Relaxed surfaces of MoZnTiO6 (Pbcn)

Miller indices refer to the conventional cell with roughly a = 4.7 Å, b = 16.9 Å, c = 4.9 Å. A slab's termination, or an adsorbate's site, needn't be the most stable one. Unless it was free, the lattice is the bulk crystal's, which may come from another functional.

A (010) slab (4 Mo, 24 O, 4 Ti and 4 Zn atoms), relaxed in r2SCAN:
36
Lattice="4.6038 0 0 0 4.8892 0 0 0 30.5985" pbc="T T F"
O 0.716 0.427 6.724
O 3.725 2.725 7.265
Mo 0.039 1.388 7.938
Zn 2.596 3.57 8.709
O 3.464 0.377 8.9
O 1.408 2.047 8.941
O 1.342 4.498 10.236
O 3.616 2.693 10.283
Ti 2.465 1.157 10.663
Ti 0.208 3.61 11.332
O 3.662 0.27 11.718
O 1.255 2.018 11.732
O 3.604 2.839 13.096
O 1.212 4.302 13.119
Zn 0.154 1.137 13.344
Mo 2.494 3.621 14.214
O 3.369 0.257 14.653
O 1.342 2.088 14.668
O 3.27 2.792 15.888
O 1.243 4.623 15.904
Mo 2.118 1.259 16.343
Zn 4.457 3.743 17.213
O 3.399 0.578 17.437
O 1.008 2.042 17.461
O 3.357 2.862 18.824
O 0.95 4.61 18.838
Ti 4.403 1.27 19.225
Ti 2.146 3.723 19.894
O 3.269 0.382 20.321
O 0.995 2.188 20.273
O 3.203 2.833 21.616
O 1.148 4.503 21.656
Zn 2.016 1.311 21.848
Mo 4.572 3.492 22.619
O 0.887 2.155 23.292
O 3.895 4.453 23.832

A (010) slab with OH added as an adsorbate (1 H, 8 Mo, 49 O, 8 Ti and 8 Zn atoms, net moment 1 μB), relaxed in r2SCAN with the first 36 atoms held:
74
Lattice="4.6038 4.8892 0 -4.6038 4.8892 0 0 0 30.5985" pbc="T T F"
O -3.887 5.316 5.474
O 0.716 5.316 5.474
O -0.879 2.725 6.015
O -0.879 7.615 6.015
Mo 0.039 1.388 6.688
Mo 0.039 6.277 6.688
Zn -2.008 3.57 7.459
Zn 2.596 3.57 7.459
O 1.408 2.047 7.691
O -1.14 5.267 7.65
O 3.464 5.267 7.65
O 1.408 6.936 7.691
O -0.988 2.693 9.033
O -3.261 4.498 8.986
O 1.342 4.498 8.986
O -0.988 7.582 9.033
Ti -2.139 6.046 9.413
Ti 2.465 6.046 9.413
Ti 0.208 3.61 10.082
Ti 0.208 8.499 10.082
O 1.255 2.018 10.482
O -0.942 5.159 10.468
O 3.662 5.159 10.468
O 1.255 6.907 10.482
O -1 2.839 11.846
O -1 7.728 11.846
O -3.392 4.302 11.869
O 1.212 4.302 11.869
Zn 0.154 1.137 12.094
Zn 0.154 6.026 12.094
Mo -2.11 3.621 12.964
Mo 2.494 3.621 12.964
O 1.342 2.088 13.418
O -1.235 5.146 13.403
O 3.369 5.146 13.403
O 1.342 6.977 13.418
O -1.331 2.796 14.64
O -1.33 7.681 14.634
O -3.359 4.626 14.657
O 1.247 4.624 14.658
Mo 2.127 6.148 15.096
Mo -2.48 6.152 15.093
Zn -0.145 3.746 15.964
Zn -0.133 8.637 15.957
O 1.011 2.042 16.218
O -1.202 5.468 16.182
O 3.41 5.471 16.181
O 1.019 6.933 16.218
O -1.235 7.759 17.536
O -1.235 2.878 17.598
O -3.64 4.6 17.62
O 0.934 4.617 17.598
Ti -0.156 1.29 17.982
Ti -0.17 6.149 17.972
Ti 2.181 3.704 18.623
Ti -2.449 3.712 18.673
O 1.042 2.176 19.038
O 3.245 5.331 19.026
O 1.013 7.044 19.041
O -1.342 5.287 19.073
O -1.362 7.928 20.21
O -1.35 2.879 20.442
O -3.478 4.409 20.47
O 1.127 4.491 20.529
Zn -2.345 6.101 20.634
Zn 2.119 6.152 20.551
Mo -0.073 8.307 21.415
Mo 0.079 3.349 21.473
O 0.991 1.935 21.946
O -0.878 6.464 22.045
O 1.234 7.094 22.102
O 3.889 4.474 22.556
H -0.63 5.902 22.8
O -0.46 4.048 22.925

A (010) slab with OH added as an adsorbate (1 H, 8 Mo, 49 O, 8 Ti and 8 Zn atoms, net moment 1 μB), relaxed in r2SCAN with the first 36 atoms held:
74
Lattice="4.6038 4.8892 0 -4.6038 4.8892 0 0 0 30.5985" pbc="T T F"
O -3.887 5.316 5.474
O 0.716 5.316 5.474
O -0.879 2.725 6.015
O -0.879 7.615 6.015
Mo 0.039 1.388 6.688
Mo 0.039 6.277 6.688
Zn -2.008 3.57 7.459
Zn 2.596 3.57 7.459
O 1.408 2.047 7.691
O -1.14 5.267 7.65
O 3.464 5.267 7.65
O 1.408 6.936 7.691
O -0.988 2.693 9.033
O -3.261 4.498 8.986
O 1.342 4.498 8.986
O -0.988 7.582 9.033
Ti -2.139 6.046 9.413
Ti 2.465 6.046 9.413
Ti 0.208 3.61 10.082
Ti 0.208 8.499 10.082
O 1.255 2.018 10.482
O -0.942 5.159 10.468
O 3.662 5.159 10.468
O 1.255 6.907 10.482
O -1 2.839 11.846
O -1 7.728 11.846
O -3.392 4.302 11.869
O 1.212 4.302 11.869
Zn 0.154 1.137 12.094
Zn 0.154 6.026 12.094
Mo -2.11 3.621 12.964
Mo 2.494 3.621 12.964
O 1.342 2.088 13.418
O -1.235 5.146 13.403
O 3.369 5.146 13.403
O 1.342 6.977 13.418
O -1.336 2.792 14.641
O -1.335 7.682 14.639
O -3.361 4.624 14.651
O 1.243 4.622 14.657
Mo -2.487 6.15 15.092
Mo 2.117 6.148 15.095
Zn -0.145 3.735 15.967
Zn -0.143 8.639 15.953
O 1.007 2.041 16.213
O -1.201 5.465 16.179
O 3.393 5.471 16.191
O 1.004 6.93 16.214
O -1.247 2.851 17.592
O -3.674 4.607 17.573
O 0.949 4.601 17.602
O -1.248 7.772 17.574
Ti -0.192 1.252 18.002
Ti -0.187 6.165 17.956
Ti 2.129 3.676 18.647
Ti -2.437 3.755 18.638
O 1.016 2.147 19.011
O -1.365 5.315 19.006
O 0.985 7.095 19.033
O 3.229 5.28 19.121
O -3.57 4.53 20.327
O -1.37 2.994 20.382
O 1.046 4.496 20.414
O -1.477 7.734 20.423
Zn 2.097 6.233 20.505
Zn -2.56 6.141 20.774
Mo -0.03 8.354 21.336
Mo -0.061 3.666 21.532
O 0.629 2.14 21.995
O -1.618 4.785 22.025
O 0.919 6.989 21.961
O 3.97 4.372 22.624
O 0.443 4.533 23.15
H 0.328 5.491 23.246

A (010) slab (8 Mo, 48 O, 8 Ti and 8 Zn atoms), relaxed in r2SCAN with the first 36 atoms held:
72
Lattice="4.6038 4.8892 0 -4.6038 4.8892 0 0 0 30.5985" pbc="T T F"
O -3.887 5.316 5.474
O 0.716 5.316 5.474
O -0.879 2.725 6.015
O -0.879 7.615 6.015
Mo 0.039 1.388 6.688
Mo 0.039 6.277 6.688
Zn -2.008 3.57 7.459
Zn 2.596 3.57 7.459
O 1.408 2.047 7.691
O -1.14 5.267 7.65
O 3.464 5.267 7.65
O 1.408 6.936 7.691
O -0.988 2.693 9.033
O -3.261 4.498 8.986
O 1.342 4.498 8.986
O -0.988 7.582 9.033
Ti -2.139 6.046 9.413
Ti 2.465 6.046 9.413
Ti 0.208 3.61 10.082
Ti 0.208 8.499 10.082
O 1.255 2.018 10.482
O -0.942 5.159 10.468
O 3.662 5.159 10.468
O 1.255 6.907 10.482
O -1 2.839 11.846
O -1 7.728 11.846
O -3.392 4.302 11.869
O 1.212 4.302 11.869
Zn 0.154 1.137 12.094
Zn 0.154 6.026 12.094
Mo -2.11 3.621 12.964
Mo 2.494 3.621 12.964
O 1.342 2.088 13.418
O -1.235 5.146 13.403
O 3.369 5.146 13.403
O 1.342 6.977 13.418
O -1.334 2.793 14.639
O -1.334 7.682 14.638
O -3.36 4.624 14.654
O 1.243 4.624 14.655
Mo -2.486 6.149 15.094
Mo 2.118 6.15 15.094
Zn -0.145 3.745 15.963
Zn -0.145 8.634 15.963
O 1.008 2.042 16.211
O -1.205 5.468 16.188
O 3.4 5.468 16.188
O 1.009 6.932 16.212
O -1.247 2.862 17.576
O -3.653 4.609 17.591
O 0.948 4.613 17.589
O -1.247 7.752 17.573
Ti -0.201 1.27 17.977
Ti -0.2 6.16 17.976
Ti -2.458 3.719 18.645
Ti 2.148 3.726 18.644
O 0.994 2.191 19.023
O 0.996 7.074 19.027
O -1.334 5.269 19.074
O 3.269 5.273 19.072
O -1.401 2.827 20.382
O -3.453 4.502 20.403
O 1.144 4.507 20.413
O -1.402 7.73 20.35
Zn -2.577 6.197 20.584
Zn 2.004 6.206 20.62
Mo -0.022 3.48 21.378
Mo -0.045 8.398 21.361
O 0.909 2.144 22.036
O 0.859 7.06 22.053
O -0.686 4.426 22.609
O 3.867 4.488 22.553

A (010) slab (8 Mo, 48 O, 8 Ti and 8 Zn atoms), relaxed in HSE06+D4 with the first 36 atoms held:
72
Lattice="4.6038 4.8892 0 -4.6038 4.8892 0 0 0 30.5985" pbc="T T F"
O -3.887 5.316 5.474
O 0.716 5.316 5.474
O -0.879 2.725 6.015
O -0.879 7.615 6.015
Mo 0.039 1.388 6.688
Mo 0.039 6.277 6.688
Zn -2.008 3.57 7.459
Zn 2.596 3.57 7.459
O 1.408 2.047 7.691
O -1.14 5.267 7.65
O 3.464 5.267 7.65
O 1.408 6.936 7.691
O -0.988 2.693 9.033
O -3.261 4.498 8.986
O 1.342 4.498 8.986
O -0.988 7.582 9.033
Ti -2.139 6.046 9.413
Ti 2.465 6.046 9.413
Ti 0.208 3.61 10.082
Ti 0.208 8.499 10.082
O 1.255 2.018 10.482
O -0.942 5.159 10.468
O 3.662 5.159 10.468
O 1.255 6.907 10.482
O -1 2.839 11.846
O -1 7.728 11.846
O -3.392 4.302 11.869
O 1.212 4.302 11.869
Zn 0.154 1.137 12.094
Zn 0.154 6.026 12.094
Mo -2.11 3.621 12.964
Mo 2.494 3.621 12.964
O 1.342 2.088 13.418
O -1.235 5.146 13.403
O 3.369 5.146 13.403
O 1.342 6.977 13.418
O -1.346 2.789 14.604
O -3.342 4.626 14.623
O 1.262 4.626 14.623
O -1.346 7.678 14.604
Mo -2.489 6.143 15.055
Mo 2.114 6.143 15.055
Zn -0.155 3.743 15.919
Zn -0.155 8.632 15.919
O -1.207 5.483 16.138
O 3.396 5.483 16.138
O 1.014 2.026 16.156
O 1.014 6.915 16.156
O -1.257 2.854 17.517
O -3.66 4.613 17.527
O 0.944 4.613 17.527
O -1.257 7.743 17.517
Ti -0.215 1.264 17.903
Ti -0.215 6.153 17.903
Ti -2.47 3.716 18.559
Ti 2.134 3.716 18.559
O 0.984 2.19 18.924
O 0.984 7.08 18.924
O -1.339 5.261 18.975
O 3.265 5.261 18.975
O -1.41 2.837 20.26
O -3.463 4.488 20.3
O 1.14 4.488 20.3
O -1.41 7.726 20.26
Zn -2.595 6.193 20.488
Zn 2.009 6.193 20.488
Mo -0.042 3.487 21.245
Mo -0.042 8.376 21.245
O 0.856 2.159 21.92
O 0.856 7.048 21.92
O -0.71 4.442 22.446
O 3.894 4.442 22.446

A (010) slab with OH added as an adsorbate (1 H, 8 Mo, 49 O, 8 Ti and 8 Zn atoms, net moment 1 μB), relaxed in HSE06+D4 with the first 36 atoms held:
74
Lattice="4.6038 4.8892 0 -4.6038 4.8892 0 0 0 30.5985" pbc="T T F"
O -3.887 5.316 5.474
O 0.716 5.316 5.474
O -0.879 2.725 6.015
O -0.879 7.615 6.015
Mo 0.039 1.388 6.688
Mo 0.039 6.277 6.688
Zn -2.008 3.57 7.459
Zn 2.596 3.57 7.459
O 1.408 2.047 7.691
O -1.14 5.267 7.65
O 3.464 5.267 7.65
O 1.408 6.936 7.691
O -0.988 2.693 9.033
O -3.261 4.498 8.986
O 1.342 4.498 8.986
O -0.988 7.582 9.033
Ti -2.139 6.046 9.413
Ti 2.465 6.046 9.413
Ti 0.208 3.61 10.082
Ti 0.208 8.499 10.082
O 1.255 2.018 10.482
O -0.942 5.159 10.468
O 3.662 5.159 10.468
O 1.255 6.907 10.482
O -1 2.839 11.846
O -1 7.728 11.846
O -3.392 4.302 11.869
O 1.212 4.302 11.869
Zn 0.154 1.137 12.094
Zn 0.154 6.026 12.094
Mo -2.11 3.621 12.964
Mo 2.494 3.621 12.964
O 1.342 2.088 13.418
O -1.235 5.146 13.403
O 3.369 5.146 13.403
O 1.342 6.977 13.418
O -1.342 2.79 14.606
O -3.339 4.625 14.625
O 1.267 4.623 14.626
O -1.341 7.674 14.601
Mo -2.479 6.143 15.055
Mo 2.127 6.139 15.057
Zn -0.148 3.74 15.919
Zn -0.134 8.63 15.915
O -1.202 5.479 16.132
O 3.412 5.483 16.129
O 1.02 2.02 16.165
O 1.028 6.911 16.165
O -1.243 2.865 17.541
O 0.93 4.612 17.538
O -1.24 7.743 17.48
O -3.643 4.593 17.563
Ti -0.165 1.279 17.908
Ti -0.179 6.132 17.903
Ti 2.172 3.684 18.537
Ti -2.455 3.698 18.591
O 1.036 2.17 18.941
O 3.244 5.314 18.92
O -1.348 5.273 18.977
O 1 7.04 18.95
O -1.367 7.94 20.113
O -1.355 2.868 20.333
O -3.479 4.38 20.384
O 1.119 4.468 20.414
Zn 2.113 6.131 20.431
Zn -2.344 6.08 20.545
Mo 0.071 3.334 21.342
Mo -0.083 8.295 21.304
O 0.97 1.938 21.833
O -0.845 6.474 21.917
O 1.247 7.098 22.008
O 3.892 4.457 22.431
H -0.594 5.912 22.665
O -0.469 4.048 22.769
